Relaxed structures from a DFT study of interstitial H in amorphous In-Ga-Zn oxide (In:Ga:Zn = 2:3:1)

They can include metastable forms and reference structures, such as a clean host or a free molecule. Learned potentials proposed many of the starting structures, and made any amorphous part.

A periodic cell (Ga36HIn24O102Zn12, charge -1), relaxed in r2SCAN:
175
Lattice="13.0351 0 0 0 13.0351 0 0 0 13.0351" pbc="T T T"
Ga 1.698 1.065 0.005
O 0.689 7.905 0.04
Ga 8.581 4.346 0.145
O 11.322 6.857 0.242
O 5.66 9.864 0.206
Ga 5.535 3.335 0.321
O 3.519 0.894 0.367
O 6.759 4.68 0.532
Ga 3.578 5.62 0.505
Ga 0.113 6.162 0.597
In 6.845 11.569 0.905
O 8.451 0.06 0.963
O 12.521 4.334 1.038
O 8.547 10.278 0.972
Ga 4.331 8.803 1.161
In 0.284 11.114 1.211
O 8.004 7.58 1.328
O 11.703 9.694 1.281
Ga 12.022 1.265 1.42
O 1.929 5.588 1.365
Zn 9.737 6.689 1.35
O 0.775 1.707 1.488
O 9.553 4.806 1.616
In 10.001 11.6 1.796
O 11.822 12.521 1.764
Ga 4.328 1.085 2.019
O 5.471 2.573 2.011
In 6.412 6.3 2.007
O 5.817 12.955 2.03
Zn 7.273 1.306 2.095
In 1.216 3.651 2.12
O 4.496 5.473 2.098
O 2.874 8.747 2.361
O 5.633 8.234 2.493
O 10.996 2.199 2.623
O 12.942 6.868 2.576
In 11.166 4.285 2.8
O 2.914 2.759 2.922
In 11.64 8.465 2.945
In 8.27 9.113 2.907
In 1.942 7.055 3.04
O 1.22 11.346 3.042
Zn 4.439 3.955 3.217
O 9.835 7.45 3.243
O 7.238 10.944 3.183
O 8.132 2.387 3.379
O 10.116 10.159 3.438
O 9.475 12.858 3.533
O 3.768 0.26 3.571
O 7.22 5.521 3.728
Ga 9.728 1.598 3.822
O 0.012 4.086 3.77
Zn 5.392 12.067 3.885
In 2.643 10.116 3.991
Ga 2.678 1.501 4.306
Zn 7.157 3.664 4.449
Zn 5.609 8.769 4.396
Ga 8.195 11.947 4.428
O 0.935 0.985 4.534
O 12.493 9.535 4.451
O 4.59 10.415 4.454
O 2.35 5.661 4.569
Ga 0.553 12.226 4.585
O 10.224 4.828 4.668
In 8.776 6.371 4.699
O 5.259 3.653 4.873
O 7.627 8.636 4.928
O 2.102 8.306 5.043
Ga 0.646 5.14 5.098
Ga 10.988 10.582 5.139
O 6.775 12.914 5.058
O 11.856 12.211 5.158
O 10.36 1.996 5.511
O 5.236 7.336 5.713
O 1.827 11.275 5.669
O 9.147 11.029 5.774
O 2.786 2.33 5.943
O 12.821 6.566 5.931
Zn 0.691 2.169 6.098
Ga 9.87 3.671 6.107
In 0.265 8.681 6.109
O 8.033 3.779 6.226
In 3.27 6.899 6.159
Ga 4.196 3.484 6.295
Ga 7.939 9.744 6.418
Zn 11.181 0.487 6.498
O 0.426 4.066 6.59
O 8.277 6.725 6.709
Ga 6.254 12.625 6.81
O 4.428 12.857 6.783
O 11.563 9.872 6.895
O 6.472 10.752 6.896
Ga 3.099 11.551 6.978
O 3.378 4.942 7.138
Ga 6.401 6.966 7.086
O 12.754 1.155 7.347
O 10.76 4.52 7.53
Ga 12.145 5.772 7.487
O 5.014 2.727 7.748
O 3.62 9.949 7.783
O 7.09 0.844 7.857
In 7.081 3.114 7.946
Ga 9.422 7.446 7.94
O 8.951 9.281 7.946
O 11.211 7.304 8.043
O 0.972 8.61 8.036
Zn 10.261 10.908 8.013
O 10.201 12.792 7.973
O 6.018 5.497 8.097
O 3.479 7.25 8.25
In 1.7 4.186 8.255
O 6.362 8.443 8.266
In 3.77 1.195 8.399
Ga 5.383 10.037 8.362
O 2.502 12.539 8.42
O 9.118 2.345 8.55
Ga 8.716 0.507 8.71
O 1.925 2.217 8.762
O 0.324 5.612 8.904
Ga 4.287 5.647 8.897
Ga 0.335 1.307 9.031
Ga 2.611 8.748 9.045
In 12.237 8.979 9.006
H 8.223 11.786 9.005
In 10.608 3.43 9.337
O 5.634 11.566 9.338
O 8.815 6.981 9.614
Zn 7.667 8.765 9.676
O 3.001 4.564 9.848
O 11.273 10.621 9.787
O 7.138 3.766 9.93
O 12.297 2.456 9.989
Ga 2.159 11.875 10.076
O 0.571 12.87 10.101
O 1.774 10.101 10.17
O 4.502 9.257 10.433
Ga 7.111 11.89 10.37
O 4.047 1.71 10.489
In 7.182 5.757 10.45
O 5.071 6.032 10.547
Ga 0.665 6.484 10.531
O 8.184 0.517 10.633
O 2.103 7.651 10.628
O 12.216 7.675 10.691
O 11 4.642 10.917
O 7.935 10.267 10.952
Zn 7.307 2.287 11.073
Ga 3.091 3.212 11.092
Zn 9.857 10.46 11.119
In 10.373 6.612 11.2
Ga 4.918 7.681 11.282
O 6.799 7.787 11.286
O 3.494 12.138 11.298
In 12.344 11.948 11.359
Ga 4.486 10.607 11.793
Ga 4.654 0.558 11.853
O 1.548 2.529 11.907
In 12.537 3.463 11.925
O 0.595 5.318 11.915
Ga 1.673 9.06 11.896
O 8.635 5.784 12.028
O 10.045 8.692 11.96
O 5.959 12.137 11.971
O 0.006 10.13 12.171
O 10.458 12.003 12.169
In 9.554 0.86 12.387
O 5.961 1.848 12.389
O 8.718 2.74 12.381
O 3.938 4.034 12.635
O 11.505 1.698 12.724
Ga 11.929 8.636 12.719
In 7.933 8.798 12.658
O 0.849 12.521 12.802
O 3.115 9.76 12.856
O 4.308 7.248 13.016

A periodic cell (Ga36HIn24O102Zn12, charge -1), relaxed in HSE06:
175
Lattice="13.0351 0 0 0 13.0351 0 0 0 13.0351" pbc="T T T"
Ga 1.687 1.069 0.006
Ga 8.58 4.337 0.158
O 11.309 6.862 0.232
Ga 5.528 3.351 0.32
O 5.605 9.913 0.266
O 3.51 0.882 0.36
O 6.765 4.681 0.544
Ga 3.579 5.629 0.503
Ga 0.104 6.163 0.586
In 6.842 11.565 0.91
O 8.465 0.058 0.965
O 12.516 4.345 1.038
O 8.555 10.298 0.967
Ga 4.31 8.797 1.176
In 0.25 11.141 1.218
O 8.011 7.603 1.348
O 11.741 9.681 1.275
Ga 12.005 1.283 1.414
O 1.931 5.593 1.359
Zn 9.738 6.686 1.367
O 0.756 1.724 1.477
O 9.565 4.804 1.615
O 11.774 12.536 1.726
In 9.952 11.648 1.853
Ga 4.348 1.06 1.99
O 5.454 2.562 1.993
In 6.416 6.303 2.012
O 5.839 12.951 2.04
Zn 7.282 1.311 2.099
In 1.198 3.666 2.113
O 4.519 5.45 2.07
O 2.855 8.735 2.373
O 12.947 6.892 2.547
O 5.603 8.199 2.486
O 10.992 2.202 2.641
In 11.159 4.279 2.804
O 2.88 2.793 2.927
In 11.653 8.474 2.932
In 8.305 9.127 2.912
In 1.924 7.052 3.034
O 1.195 11.329 3.048
Zn 4.431 3.942 3.206
O 7.273 10.942 3.181
O 9.855 7.467 3.25
O 8.125 2.391 3.395
O 10.136 10.175 3.425
O 3.765 0.281 3.544
O 9.45 12.875 3.574
O 7.244 5.535 3.72
Ga 9.719 1.613 3.84
O 0.002 4.127 3.751
Zn 5.373 12.086 3.912
In 2.627 10.104 3.993
Ga 2.676 1.517 4.281
Zn 5.613 8.771 4.375
O 4.576 10.409 4.397
Zn 7.16 3.685 4.471
O 12.48 9.506 4.46
Ga 8.179 11.942 4.459
O 0.952 0.978 4.551
O 2.339 5.684 4.562
Ga 0.568 12.225 4.597
O 10.203 4.838 4.664
In 8.778 6.397 4.692
O 5.258 3.686 4.865
O 7.639 8.633 4.909
Ga 0.657 5.124 5.105
O 2.094 8.309 5.059
Ga 10.996 10.574 5.142
O 6.757 12.877 5.102
O 11.872 12.196 5.164
O 10.361 2.01 5.518
O 5.232 7.362 5.723
O 1.853 11.283 5.663
O 9.148 11.001 5.766
O 2.824 2.317 5.927
O 12.827 6.544 5.94
Ga 9.868 3.682 6.101
In 3.279 6.893 6.142
In 0.249 8.647 6.101
Zn 0.755 2.139 6.15
Ga 4.215 3.487 6.294
O 8.039 3.759 6.254
Ga 7.94 9.727 6.416
Zn 11.197 0.494 6.495
O 0.461 4.05 6.587
O 8.26 6.732 6.697
O 4.435 12.842 6.804
O 11.546 9.845 6.883
O 6.465 10.711 6.897
Ga 6.255 12.586 6.868
Ga 3.101 11.551 6.991
O 3.379 4.941 7.12
Ga 6.388 6.975 7.095
O 12.766 1.139 7.365
O 10.785 4.49 7.524
Ga 12.145 5.76 7.489
O 5.035 2.706 7.729
O 3.616 9.958 7.814
O 7.118 0.829 7.861
Ga 9.395 7.43 7.944
O 8.939 9.259 7.943
O 10.191 12.792 7.946
In 7.096 3.077 7.962
O 11.183 7.279 8.017
O 0.929 8.626 8.027
Zn 10.258 10.909 8
O 5.99 5.505 8.081
O 3.443 7.247 8.229
In 1.722 4.207 8.252
O 6.345 8.429 8.303
In 3.768 1.206 8.385
Ga 5.377 10.028 8.399
O 2.508 12.553 8.422
O 9.118 2.338 8.615
Ga 8.731 0.496 8.729
O 1.925 2.23 8.719
O 0.327 5.604 8.898
Ga 4.29 5.674 8.899
Ga 0.355 1.304 9.042
Ga 2.561 8.74 9.012
In 12.184 8.943 8.977
H 8.272 11.767 9.035
In 10.642 3.413 9.323
O 5.684 11.604 9.283
O 8.808 6.964 9.621
Zn 7.662 8.752 9.698
O 3.03 4.557 9.836
O 11.278 10.598 9.759
O 7.119 3.774 9.926
O 12.311 2.446 9.996
Ga 2.184 11.873 10.07
O 0.6 12.871 10.114
O 1.81 10.104 10.166
Ga 7.11 11.891 10.39
O 4.023 1.701 10.476
In 7.187 5.751 10.466
O 5.095 6.081 10.532
Ga 0.644 6.484 10.53
O 4.577 9.294 10.475
O 8.174 0.514 10.643
O 2.072 7.658 10.596
O 12.184 7.649 10.656
O 10.998 4.626 10.901
O 7.932 10.264 10.963
Zn 7.31 2.294 11.077
Ga 3.098 3.214 11.093
Zn 9.857 10.48 11.095
In 10.375 6.589 11.209
Ga 4.962 7.709 11.308
O 6.837 7.78 11.343
In 12.365 11.92 11.327
O 3.505 12.133 11.303
Ga 4.651 0.562 11.842
Ga 4.468 10.608 11.844
O 1.554 2.531 11.907
In 12.534 3.466 11.922
O 0.577 5.311 11.905
O 10.062 8.703 11.945
Ga 1.666 9.059 11.875
O 8.646 5.758 12.026
O 5.962 12.144 11.976
O 10.477 12.053 12.07
O 0.005 10.124 12.153
In 9.556 0.861 12.382
O 5.929 1.873 12.366
O 8.687 2.719 12.424
O 3.944 4.054 12.619
O 11.475 1.747 12.74
Ga 11.931 8.636 12.711
In 8.002 8.798 12.666
O 0.822 12.53 12.816
O 3.087 9.745 12.859
O 4.297 7.259 13.011
O 0.672 7.885 13.021

A periodic cell (Ga36HIn24O102Zn12, charge -1), relaxed in r2SCAN:
175
Lattice="13.0351 0 0 0 13.0351 0 0 0 13.0351" pbc="T T T"
Ga 1.677 1.082 0.013
Ga 8.617 4.31 0.044
O 0.696 7.909 0.071
Ga 5.548 3.308 0.297
O 11.331 6.881 0.285
O 5.572 9.896 0.27
O 3.493 0.879 0.38
O 6.82 4.595 0.538
Ga 3.588 5.614 0.493
Ga 0.13 6.159 0.612
O 8.42 0.07 0.917
O 8.539 10.275 0.952
In 6.815 11.531 0.981
O 12.539 4.336 1.055
Ga 4.336 8.762 1.2
In 0.318 11.11 1.223
O 8.05 7.554 1.335
O 11.725 9.71 1.302
O 1.96 5.582 1.391
Zn 9.756 6.612 1.386
Ga 12.028 1.255 1.465
O 0.78 1.705 1.514
O 9.589 4.716 1.537
In 10.017 11.578 1.768
O 11.835 12.505 1.772
Ga 4.305 1.076 2.034
O 5.455 2.552 1.994
In 6.466 6.25 1.991
Zn 7.25 1.294 2.101
In 1.227 3.655 2.136
O 4.549 5.44 2.057
O 5.797 12.945 2.069
O 2.894 8.717 2.393
O 5.666 8.18 2.489
O 12.963 6.85 2.588
O 11.014 2.176 2.684
In 11.171 4.263 2.809
In 11.653 8.437 2.937
In 8.288 9.071 2.904
O 2.913 2.751 2.951
In 1.952 7.035 3.068
O 1.234 11.356 3.058
Zn 4.454 3.942 3.196
O 7.234 10.9 3.165
O 9.869 7.393 3.263
O 8.123 2.367 3.382
O 10.122 10.123 3.408
O 9.448 12.845 3.476
O 3.732 0.252 3.584
O 7.263 5.506 3.731
Ga 9.711 1.575 3.842
O 0.02 4.081 3.78
Zn 5.344 12.074 3.919
In 2.633 10.101 4.004
Ga 2.653 1.496 4.333
Zn 5.619 8.749 4.377
O 12.518 9.528 4.425
O 4.588 10.39 4.431
Ga 8.171 11.946 4.389
Zn 7.171 3.654 4.461
O 0.917 0.975 4.585
O 2.375 5.644 4.59
Ga 0.543 12.214 4.606
O 10.216 4.764 4.67
In 8.806 6.339 4.742
O 5.263 3.656 4.857
O 7.648 8.593 4.905
O 6.758 12.907 5.039
Ga 0.668 5.116 5.113
O 2.112 8.291 5.059
Ga 10.992 10.564 5.101
O 11.837 12.205 5.163
O 10.282 1.927 5.563
O 5.258 7.344 5.724
O 9.152 11.037 5.707
O 1.814 11.251 5.684
O 12.841 6.549 5.938
O 2.788 2.293 5.987
In 0.261 8.665 6.105
Zn 0.664 2.13 6.173
Ga 9.873 3.636 6.15
O 8.032 3.801 6.239
In 3.292 6.901 6.18
Ga 4.19 3.483 6.268
Ga 7.969 9.745 6.35
Zn 11.125 0.43 6.543
O 0.483 4.04 6.595
O 8.332 6.762 6.75
O 11.573 9.851 6.845
O 6.464 10.714 6.786
Ga 6.246 12.602 6.801
O 4.421 12.83 6.785
Ga 3.088 11.543 6.985
O 3.418 4.948 7.142
Ga 6.446 6.978 7.078
O 12.685 1.106 7.392
O 10.848 4.474 7.504
Ga 12.153 5.777 7.497
O 4.997 2.688 7.698
O 7.091 0.814 7.824
O 3.65 9.969 7.816
O 8.949 9.352 7.896
In 7.032 3.195 7.965
Ga 9.461 7.532 7.98
O 1.027 8.615 8.014
Zn 10.328 10.839 7.995
O 10.035 12.691 7.989
O 6.071 5.481 8.062
O 11.251 7.329 8.063
In 1.732 4.23 8.262
O 3.521 7.248 8.271
O 6.368 8.431 8.278
Ga 5.436 10.035 8.285
In 3.685 1.234 8.357
O 2.475 12.55 8.404
O 9.065 2.429 8.564
Ga 8.709 0.657 8.654
O 1.831 2.253 8.788
O 0.343 5.633 8.915
Ga 4.35 5.646 8.913
Ga 0.2 1.403 9.088
Ga 2.652 8.751 9.07
In 12.342 8.973 9.059
O 5.878 11.568 9.197
H 8.878 4.861 9.372
In 10.409 3.688 9.455
O 8.875 7.25 9.692
Zn 7.636 8.82 9.698
O 11.333 10.626 9.765
O 3.051 4.578 9.851
O 12.092 2.495 10.017
O 6.687 3.636 9.971
Ga 2.115 11.9 10.058
O 0.554 12.941 10.123
O 1.733 10.118 10.153
In 7.311 5.651 10.297
O 8.161 0.367 10.503
O 3.989 1.688 10.484
O 5.206 6.075 10.507
O 4.48 9.272 10.481
Ga 0.673 6.466 10.563
O 2.092 7.667 10.629
Ga 7.002 11.898 10.557
O 12.249 7.686 10.73
O 8.011 10.372 10.861
Zn 7.236 2.203 11.011
Ga 3.091 3.219 11.089
O 11.106 4.756 11.061
Zn 9.915 10.483 11.092
In 10.37 6.675 11.225
O 3.498 12.118 11.246
Ga 4.993 7.691 11.293
O 6.836 7.87 11.321
In 12.369 11.964 11.38
Ga 4.594 0.56 11.862
O 1.535 2.534 11.903
In 12.54 3.472 11.944
Ga 1.649 9.052 11.898
Ga 4.383 10.575 11.876
O 0.69 5.311 11.954
O 8.618 5.81 12.009
O 10.097 8.751 11.99
O 5.889 12.124 12.041
O 8.777 2.754 12.123
O 0.004 10.136 12.181
O 10.472 12.027 12.164
In 9.575 0.874 12.384
O 5.962 1.781 12.406
O 3.953 4.024 12.624
In 8.035 8.766 12.657
O 11.501 1.711 12.783
Ga 11.949 8.645 12.758
O 0.866 12.52 12.811
O 3.024 9.774 12.915
O 4.3 7.251 13.001

A periodic cell (Ga36HIn24O102Zn12, charge -1), relaxed in HSE06:
175
Lattice="13.0351 0 0 0 13.0351 0 0 0 13.0351" pbc="T T T"
Ga 1.668 1.082 0.014
O 0.677 7.882 0.022
Ga 8.609 4.308 0.057
Ga 5.541 3.326 0.308
O 11.314 6.879 0.277
O 5.501 9.955 0.326
O 3.484 0.868 0.377
Ga 3.587 5.617 0.5
O 6.823 4.598 0.564
Ga 0.118 6.155 0.605
O 8.445 0.068 0.924
O 8.543 10.299 0.942
In 6.808 11.528 0.977
O 12.533 4.343 1.058
Ga 4.305 8.76 1.21
In 0.284 11.131 1.23
O 11.765 9.69 1.299
O 1.958 5.581 1.392
Zn 9.758 6.614 1.409
O 8.057 7.578 1.362
Ga 12.016 1.27 1.46
O 0.766 1.718 1.506
O 9.597 4.721 1.537
O 11.787 12.517 1.731
In 9.963 11.63 1.82
Ga 4.325 1.053 2.009
O 5.438 2.544 1.988
O 4.567 5.417 2.039
In 6.464 6.258 2.001
Zn 7.262 1.295 2.111
In 1.206 3.666 2.136
O 5.819 12.944 2.074
O 2.868 8.706 2.406
O 5.629 8.151 2.477
O 12.967 6.868 2.564
O 11.013 2.177 2.698
In 11.162 4.254 2.809
In 11.671 8.445 2.929
In 8.327 9.088 2.912
O 2.878 2.786 2.963
In 1.935 7.028 3.066
O 1.209 11.342 3.064
Zn 4.443 3.93 3.195
O 7.269 10.9 3.154
O 9.89 7.415 3.277
O 8.121 2.374 3.395
O 10.144 10.145 3.391
O 9.428 12.865 3.516
O 3.732 0.275 3.561
O 7.282 5.525 3.727
O 0.007 4.121 3.767
Ga 9.707 1.592 3.861
Zn 5.324 12.086 3.93
In 2.616 10.091 4.006
Ga 2.652 1.512 4.314
Zn 5.62 8.748 4.354
O 12.511 9.502 4.434
O 4.574 10.385 4.375
Ga 8.159 11.94 4.411
Zn 7.173 3.676 4.475
O 0.932 0.971 4.599
O 2.361 5.669 4.591
Ga 0.558 12.216 4.617
O 10.2 4.772 4.662
In 8.812 6.36 4.734
O 5.263 3.687 4.858
O 7.653 8.6 4.886
Ga 0.673 5.107 5.123
O 2.107 8.296 5.079
Ga 11.005 10.559 5.101
O 6.743 12.885 5.055
O 11.854 12.192 5.173
O 10.292 1.94 5.569
O 5.252 7.364 5.732
O 9.154 11.012 5.694
O 1.841 11.265 5.677
O 2.819 2.284 5.973
O 12.844 6.535 5.951
Ga 9.877 3.646 6.143
In 0.252 8.641 6.104
Zn 0.714 2.109 6.215
In 3.299 6.899 6.172
Ga 4.203 3.485 6.272
O 8.04 3.779 6.258
Ga 7.97 9.732 6.346
Zn 11.139 0.435 6.55
O 0.516 4.029 6.595
O 8.319 6.773 6.732
O 11.565 9.826 6.83
O 6.465 10.7 6.777
Ga 6.249 12.588 6.823
O 4.43 12.821 6.806
Ga 3.09 11.548 6.997
O 3.421 4.949 7.133
Ga 6.436 6.983 7.081
O 12.699 1.095 7.411
O 10.87 4.451 7.496
Ga 12.153 5.77 7.504
O 5.013 2.671 7.686
O 7.12 0.806 7.813
O 3.65 9.976 7.832
O 8.945 9.337 7.885
In 7.05 3.145 7.964
O 11.222 7.307 8.049
Ga 9.434 7.521 7.986
O 0.996 8.634 8.015
Zn 10.33 10.826 7.981
O 10.026 12.677 7.971
O 6.06 5.492 8.057
In 1.751 4.247 8.263
O 3.499 7.247 8.261
O 6.365 8.434 8.287
Ga 5.438 10.035 8.28
In 3.689 1.246 8.355
O 2.491 12.562 8.411
O 9.077 2.411 8.603
Ga 8.723 0.643 8.669
O 1.837 2.265 8.757
O 0.345 5.624 8.913
Ga 4.359 5.669 8.92
In 12.3 8.931 9.04
Ga 0.219 1.404 9.1
Ga 2.624 8.748 9.056
O 5.909 11.563 9.178
H 8.895 4.865 9.33
In 10.431 3.677 9.438
O 8.858 7.237 9.698
Zn 7.613 8.804 9.731
O 11.341 10.596 9.74
O 3.078 4.571 9.844
O 6.713 3.62 9.949
O 12.112 2.499 10.019
Ga 2.142 11.902 10.058
O 0.581 12.943 10.132
O 1.767 10.126 10.155
In 7.327 5.617 10.27
O 8.155 0.36 10.5
O 3.978 1.681 10.481
O 5.249 6.107 10.494
O 4.5 9.273 10.522
Ga 0.651 6.463 10.566
O 2.057 7.67 10.604
Ga 7.003 11.889 10.562
O 12.216 7.657 10.704
O 8.021 10.374 10.854
Zn 7.239 2.196 11.023
Ga 3.099 3.219 11.093
O 11.091 4.739 11.051
Zn 9.922 10.497 11.077
In 10.359 6.653 11.232
Ga 5.024 7.699 11.323
In 12.393 11.933 11.346
O 3.509 12.114 11.261
O 6.852 7.904 11.386
Ga 4.597 0.561 11.862
O 1.54 2.533 11.903
In 12.535 3.474 11.939
O 0.667 5.3 11.946
Ga 1.637 9.048 11.88
Ga 4.351 10.563 11.906
O 8.607 5.783 11.99
O 10.112 8.754 11.977
O 5.908 12.142 12.044
O 10.495 12.079 12.062
O 8.748 2.732 12.175
O 13.032 10.126 12.163
In 9.588 0.877 12.384
O 5.935 1.808 12.399
O 3.957 4.039 12.616
In 8.095 8.768 12.674
O 11.48 1.756 12.799
Ga 11.95 8.637 12.752
O 0.84 12.525 12.825
O 2.986 9.757 12.92
O 4.282 7.255 13.003

A periodic cell (Ga36HIn24O102Zn12, charge -1), relaxed in r2SCAN:
175
Lattice="13.0351 0 0 0 13.0351 0 0 0 13.0351" pbc="T T T"
O 2.361 10.084 0.033
O 11.263 6.855 0.145
O 4.343 7.375 0.14
Ga 1.818 1.103 0.156
Ga 5.605 3.371 0.39
O 3.623 0.94 0.465
O 6.892 4.654 0.482
Ga 0.089 6.198 0.536
Ga 3.639 5.703 0.59
O 5.115 10.164 0.679
O 8.472 0.041 0.808
O 8.465 10.231 0.901
O 12.566 4.325 0.987
In 6.802 11.556 0.992
O 8.094 7.523 1.223
O 11.855 9.737 1.189
In 0.617 10.97 1.152
O 1.958 5.649 1.36
Zn 9.798 6.596 1.384
Ga 12.097 1.206 1.51
O 9.65 4.697 1.498
O 0.839 1.683 1.611
Ga 4.504 8.668 1.583
In 10.076 11.546 1.571
O 11.949 12.426 1.576
Zn 7.437 1.29 2.034
In 1.282 3.693 2.049
In 6.6 6.184 1.995
O 5.909 0.015 2.092
Ga 4.449 1.194 2.11
O 5.566 2.678 2.093
O 4.631 5.499 2.116
O 12.877 6.864 2.457
O 2.952 8.591 2.549
O 5.931 8.154 2.647
O 11.067 2.149 2.675
In 11.212 4.245 2.81
O 2.978 2.793 2.867
In 11.612 8.493 2.866
In 8.215 9.041 2.854
O 7.169 10.885 3.112
O 1.242 11.234 3.114
In 1.792 7.001 3.174
O 9.842 7.378 3.25
Zn 4.419 4.056 3.326
O 10.105 10.125 3.263
O 9.441 12.832 3.33
O 8.203 2.361 3.385
O 3.757 0.284 3.551
O 0.088 4.087 3.7
O 7.344 5.438 3.729
Ga 9.771 1.52 3.837
Zn 5.293 12.027 3.844
Ga 2.624 1.523 4.228
In 2.562 9.98 4.189
Ga 8.134 11.978 4.254
Zn 7.157 3.591 4.441
O 4.555 10.347 4.412
O 2.449 5.528 4.546
Zn 5.661 8.77 4.54
O 12.44 9.397 4.478
O 0.93 0.938 4.591
Ga 0.554 12.182 4.592
O 10.274 4.701 4.708
In 8.853 6.285 4.772
O 7.674 8.637 4.916
O 6.713 12.913 4.945
O 5.279 3.756 4.963
Ga 10.932 10.592 4.997
O 1.926 8.193 5.144
O 11.819 12.219 5.055
Ga 0.803 4.881 5.162
O 10.274 1.814 5.587
O 9.103 11.128 5.591
O 1.815 11.312 5.742
O 2.778 2.394 5.813
O 5.169 7.342 5.788
O 12.98 6.346 5.894
Ga 9.88 3.532 6.162
O 8.048 3.776 6.215
In 3.184 6.834 6.187
Zn 0.78 1.948 6.29
Ga 4.144 3.498 6.335
In 12.852 8.456 6.293
Ga 8.027 9.815 6.308
Zn 11.095 0.272 6.564
O 0.429 3.86 6.629
O 8.196 6.708 6.723
O 11.343 9.947 6.711
Ga 6.235 12.61 6.69
O 6.474 10.726 6.764
O 4.412 12.819 6.82
Ga 6.358 6.989 7.134
Ga 3.037 11.57 7.072
O 3.299 4.914 7.237
Ga 12.101 5.621 7.384
O 12.607 1.018 7.477
O 11.161 7.229 7.469
O 10.807 4.308 7.588
O 7.055 0.82 7.741
O 5.022 2.719 7.75
O 3.614 9.95 7.809
In 7.055 3.204 7.924
Ga 9.444 7.465 7.861
O 8.873 9.284 7.889
O 0.763 8.784 8.105
O 9.976 12.547 8.069
O 5.969 5.549 8.204
Ga 5.415 10.074 8.218
Zn 10.409 10.644 8.213
O 3.378 7.263 8.262
O 2 2.051 8.443
In 1.571 4.061 8.414
O 6.246 8.433 8.366
In 3.895 1.143 8.475
O 9.088 2.374 8.516
Ga 8.625 0.601 8.63
O 2.572 12.518 8.576
O 0.316 5.657 8.789
Ga 2.467 8.76 8.946
Ga 4.188 5.688 8.963
Ga 0.43 1.261 9.055
O 5.797 11.551 9.222
In 10.795 3.113 9.379
O 8.843 7.014 9.547
In 12.441 9.548 9.546
H 10.713 0.318 9.556
Zn 7.692 8.815 9.607
O 12.861 2.869 9.793
O 7.037 3.779 9.924
O 2.984 4.508 9.908
O 1.712 10.155 10.098
Ga 2.115 11.921 10.227
O 0.519 12.872 10.191
O 10.878 0.928 10.309
O 7.998 0.362 10.445
In 7.122 5.813 10.357
Ga 0.584 6.507 10.41
O 12.106 7.596 10.477
O 4.05 1.712 10.566
O 5.006 6.164 10.605
O 1.984 7.711 10.557
Ga 6.935 11.81 10.585
O 8.089 10.36 10.779
Zn 10.091 10.492 10.813
O 4.29 9.381 10.913
Zn 7.253 2.291 11.031
O 10.95 4.433 10.969
In 10.415 6.486 11.087
Ga 3.181 3.256 11.223
O 6.819 7.901 11.288
Ga 4.943 7.79 11.418
O 3.479 12.185 11.419
O 12.748 10.103 11.698
O 10.12 8.749 11.779
Ga 1.487 9.083 11.787
In 12.272 12.65 11.776
Ga 4.691 0.577 11.95
In 12.638 3.493 11.929
O 0.577 5.387 11.852
O 8.633 5.773 11.896
In 9.516 0.777 12.143
O 1.643 2.573 12.063
O 5.947 12.145 12.117
O 8.775 2.682 12.219
O 10.412 11.863 12.189
Ga 4.009 10.615 12.265
O 5.998 1.883 12.428
In 8.195 8.733 12.539
Ga 11.851 8.669 12.648
O 11.679 1.562 12.733
O 4.026 4.117 12.701
O 1.023 12.545 12.837
Ga 8.691 4.304 13.02
O 0.57 7.945 12.975
